Relaxed structures from a DFT study of these cases:
- solid Ga(C9H22N3Si)(Me)2 (C9H22N3Si has SMILES [CH2-][Si](C)(C)C1N(C)CN(C)CN1C); molecular crystal, 4 formula units per primitive cell
- gaseous Ga(C9H22N3Si)(Me)2 (C9H22N3Si has SMILES [CH2-][Si](C)(C)C1N(C)CN(C)CN1C); 4 formula units per primitive cell

They can include metastable forms, forms that only their symmetry keeps from distorting, and reference structures, such as a clean host or a free molecule. Many lattices were held, and may come from another functional.

The crystal (GaSiC11H28N3), relaxed in rev-vdW-DF2 with the lattice free:
{"group": "P2_1/c", "cell": {"a": 6.644, "b": 19.371, "c": 13.674, "beta": 118.25}, "sites": [["C", "4e", 0.092, 0.022, 0.2234], ["C", "4e", 0.1047, 0.603, 0.7147], ["C", "4e", 0.1405, 0.2408, 0.2303], ["C", "4e", 0.1418, 0.6739, 0.1413], ["C", "4e", 0.1607, 0.1594, 0.9562], ["C", "4e", 0.1631, 0.037, 0.9417], ["C", "4e", 0.2458, 0.6638, 0.5997], ["C", "4e", 0.3347, 0.5796, 0.9667], ["C", "4e", 0.3635, 0.0722, 0.6504], ["C", "4e", 0.4123, 0.7121, 0.865], ["C", "4e", 0.4221, 0.0924, 0.1126], ["Ga", "4e", 0.1273, 0.7461, 0.2413], ["H", "4e", 0.0034, 0.1798, 0.4431], ["H", "4e", 0.0246, 0.5201, 0.239], ["H", "4e", 0.0333, 0.1102, 0.7609], ["H", "4e", 0.0545, 0.069, 0.1723], ["H", "4e", 0.1147, 0.1963, 0.1749], ["H", "4e", 0.1285, 0.6218, 0.1705], ["H", "4e", 0.1589, 0.2128, 0.6885], ["H", "4e", 0.1852, 0.5114, 0.4881], ["H", "4e", 0.1852, 0.2029, 0.0126], ["H", "4e", 0.1904, 0.6064, 0.9686], ["H", "4e", 0.198, 0.7036, 0.5351], ["H", "4e", 0.2071, 0.0819, 0.5713], ["H", "4e", 0.2579, 0.6134, 0.5656], ["H", "4e", 0.2685, 0.0256, 0.291], ["H", "4e", 0.2829, 0.1655, 0.9221], ["H", "4e", 0.2958, 0.0388, 0.9119], ["H", "4e", 0.2972, 0.524, 0.9583], ["H", "4e", 0.301, 0.6759, 0.1351], ["H", "4e", 0.3026, 0.2319, 0.3068], ["H", "4e", 0.3339, 0.0922, 0.7179], ["H", "4e", 0.3842, 0.0158, 0.6606], ["H", "4e", 0.4126, 0.6775, 0.6695], ["H", "4e", 0.4325, 0.7288, 0.9464], ["H", "4e", 0.4377, 0.2304, 0.6417], ["H", "4e", 0.438, 0.5982, 0.4101], ["H", "4e", 0.4389, 0.1343, 0.1703], ["H", "4e", 0.4442, 0.0425, 0.1551], ["H", "4e", 0.4863, 0.5885, 0.0479], ["N", "4e", 0.0661, 0.538, 0.6537], ["N", "4e", 0.0715, 0.6623, 0.6385], ["N", "4e", 0.1962, 0.0947, 0.016], ["Si", "4e", 0.386, 0.6161, 0.853]]}

A free molecule (11 C, 1 Ga, 28 H, 3 N and 1 Si atoms), relaxed in rev-vdW-DF2:
44
pbc="F F F"
H -1.654 -3.371 -2.196
H -2.74 -2.134 -2.909
H -3.296 -3.109 -1.523
H -1.694 -2.248 2.816
H -0.577 -0.913 3.183
H 0.043 -2.401 2.4
H -0.724 -2.894 0.092
H -2.423 -2.668 0.661
H -1.829 1.562 -1.561
H -1.094 2.134 -0.043
H -2.343 0.84 0.002
H 0.061 -1.482 -1.788
H -1.136 -0.401 -2.587
H 2.932 -0.363 1.988
H 1.829 -0.608 3.364
H 2.797 0.88 3.249
H 0.244 2.665 3.409
H -0.792 1.229 3.561
H -1.112 2.423 2.288
H 0.82 -1.052 0.331
H 2.298 -0.751 -2.763
H 2.802 -0.882 -1.056
H 3.616 0.259 -2.143
H 1.487 2.902 -3.435
H -0.03 3.192 -2.558
H 0.126 1.791 -3.654
H 2.717 2.277 0.59
H 1.182 3.151 0.405
N -1.944 -1.575 -1.053
N -1.131 -1.096 1.16
C -2.425 -2.601 -1.964
C -0.817 -1.693 2.45
C -1.556 -2.139 0.231
C -1.496 1.253 -0.562
C -0.83 -0.834 -1.622
C 2.223 0.143 2.664
C -0.312 1.904 2.837
C -0.007 -0.341 0.599
C 2.636 -0.176 -1.886
C 0.656 2.406 -2.908
C 1.64 2.148 0.393
N -0.415 0.248 -0.714
Si 0.885 1.024 1.672
Ga 1.382 1.302 -1.42
